Relaxed point defects in CaNaSi4 (R3m)

Each is one defect in a periodic cell, named by the atoms that it adds and removes. Nearby atoms may have rearranged, and its site needn't be the most stable one. Unless it was free, the lattice is the bulk crystal's, which may come from another functional.

One Na vacancy (Ca8Na7Si32), relaxed in r2SCAN:
47
Lattice="-9.6183 3.3319 0 -1.9237 -9.9956 0 3.8473 -2.2212 10.3746" pbc="T T T"
Si -5.772 -7.769 0.447
Si -1.925 -7.763 0.454
Si -7.69 -4.434 0.483
Si -3.846 -4.431 0.453
Si -9.624 -1.099 0.483
Si -5.774 -1.101 0.484
Si -1.927 -1.097 0.477
Si -7.696 2.228 0.486
Ca -1.928 -9.986 2.487
Ca -7.69 -6.657 2.488
Ca -3.85 -6.656 2.501
Ca -9.625 -3.32 2.488
Ca -5.767 -3.322 2.509
Ca -1.929 -3.324 2.507
Ca -7.695 0.01 2.512
Ca -3.847 0.009 2.504
Si -3.858 -8.872 4.726
Si -5.764 -5.541 4.732
Si -1.932 -5.541 4.731
Si -7.689 -2.209 4.738
Si -3.848 -2.214 4.728
Si -0.004 -2.223 4.73
Si -5.77 1.113 4.731
Si -0.003 -8.877 4.855
Si -1.944 -9.997 5.553
Si -7.68 -6.663 5.559
Si -3.849 -6.656 5.604
Si -0.003 -6.638 5.557
Si -5.768 -3.323 5.602
Si -1.929 -3.324 5.602
Si -7.696 0.011 5.604
Si -3.849 0.005 5.598
Na -3.799 -8.87 7.841
Na -1.911 -5.582 7.847
Na 1.906 -5.584 7.848
Na -5.819 -5.539 7.846
Na -3.853 -2.216 7.841
Na 0.027 -2.175 7.841
Na -5.796 1.155 7.844
Si 0.002 -11.092 10.046
Si -5.764 -7.768 10.046
Si 1.919 -7.766 10.048
Si -0.003 -4.425 10.04
Si -1.933 -1.106 10.036
Si -1.919 -7.767 10.058
Si -3.852 -4.434 10.057
Si -5.775 -1.099 10.051

One Ca vacancy (Ca7Na8Si32), relaxed in r2SCAN:
47
Lattice="-9.6183 3.3319 0 -1.9237 -9.9956 0 3.8473 -2.2212 10.3746" pbc="T T T"
Si -1.938 -7.795 0.416
Si -1.912 -1.093 0.431
Si -7.703 2.224 0.42
Si -5.792 -7.764 0.498
Si -3.854 -4.455 0.468
Si -7.676 -4.441 0.48
Si -9.611 -1.129 0.493
Si -5.772 -1.099 0.459
Ca -7.728 -6.672 2.517
Ca -3.838 -6.693 2.498
Ca -9.644 -3.367 2.504
Ca -5.769 -3.325 2.504
Ca -1.912 -3.3 2.502
Ca -7.706 0.029 2.51
Ca -3.82 0.003 2.513
Si -5.771 -5.549 4.704
Si -1.926 -5.549 4.689
Si -7.691 -2.216 4.698
Si -3.859 -2.222 4.697
Si -5.767 1.108 4.688
Si -3.922 -8.843 4.773
Si 0.076 -8.844 4.794
Si 0.004 -2.299 4.789
Si -1.923 -9.991 4.939
Si -7.663 -6.69 5.622
Si -3.841 -6.634 5.596
Si -0.003 -6.625 5.604
Si -5.779 -3.332 5.6
Si -1.957 -3.338 5.599
Si -7.66 -0.006 5.615
Si -3.873 -0.022 5.621
Na -3.92 -8.843 7.849
Na -1.929 -5.557 7.834
Na 1.947 -5.554 7.839
Na -5.764 -5.53 7.836
Na -3.873 -2.235 7.834
Na 0.064 -8.847 7.853
Na 0.001 -2.306 7.858
Na -5.77 1.11 7.862
Si -1.926 -7.784 9.991
Si -3.843 -4.446 10.024
Si -1.921 -1.106 10.017
Si -0.031 -11.095 10.051
Si -5.762 -7.764 10.1
Si 1.927 -7.775 10.063
Si 0.003 -4.449 10.074
Si -5.775 -1.125 10.102

One Si vacancy (Ca8Na8Si31), relaxed in r2SCAN:
47
Lattice="-9.6183 3.3319 0 -1.9237 -9.9956 0 3.8473 -2.2212 10.3746" pbc="T T T"
Si -1.776 -7.891 0.349
Si -7.833 -4.528 0.342
Si -7.716 2.415 0.344
Si -5.801 -7.772 0.404
Si -3.815 -4.419 0.402
Si -9.633 -1.138 0.396
Si -5.724 -1.096 0.39
Si -1.939 -1.118 0.446
Ca -3.833 -6.668 2.449
Ca -5.779 -3.34 2.447
Ca -7.683 0.02 2.429
Ca -1.93 -9.998 2.504
Ca -7.701 -6.661 2.497
Ca -9.621 -3.344 2.482
Ca -1.917 -3.336 2.511
Ca -3.845 0.013 2.523
Si -3.845 -8.883 4.714
Si 0.007 -8.891 4.734
Si -5.771 -5.554 4.689
Si -1.925 -5.557 4.71
Si -7.692 -2.222 4.695
Si -3.85 -2.214 4.712
Si 0.002 -2.218 4.717
Si -5.764 1.118 4.71
Si -1.924 -9.991 5.6
Si -7.682 -6.663 5.603
Si -3.855 -6.662 5.576
Si 0.004 -6.663 5.576
Si -5.769 -3.337 5.57
Si -1.927 -3.332 5.583
Si -7.687 -0.001 5.55
Si -3.845 0.005 5.605
Na -1.945 -5.567 7.82
Na 1.95 -5.578 7.825
Na -0.006 -2.194 7.836
Na -3.839 -8.875 7.89
Na 0.003 -8.892 7.861
Na -5.759 -5.544 7.882
Na -3.852 -2.214 7.854
Na -5.764 1.115 7.899
Si 0.019 -4.44 9.938
Si 0.032 -11.076 10.186
Si 1.92 -7.87 10.151
Si -1.953 -7.721 10.19
Si -3.813 -4.499 10.215
Si -5.725 -1.095 10.197
Si -2.006 -1.066 10.159
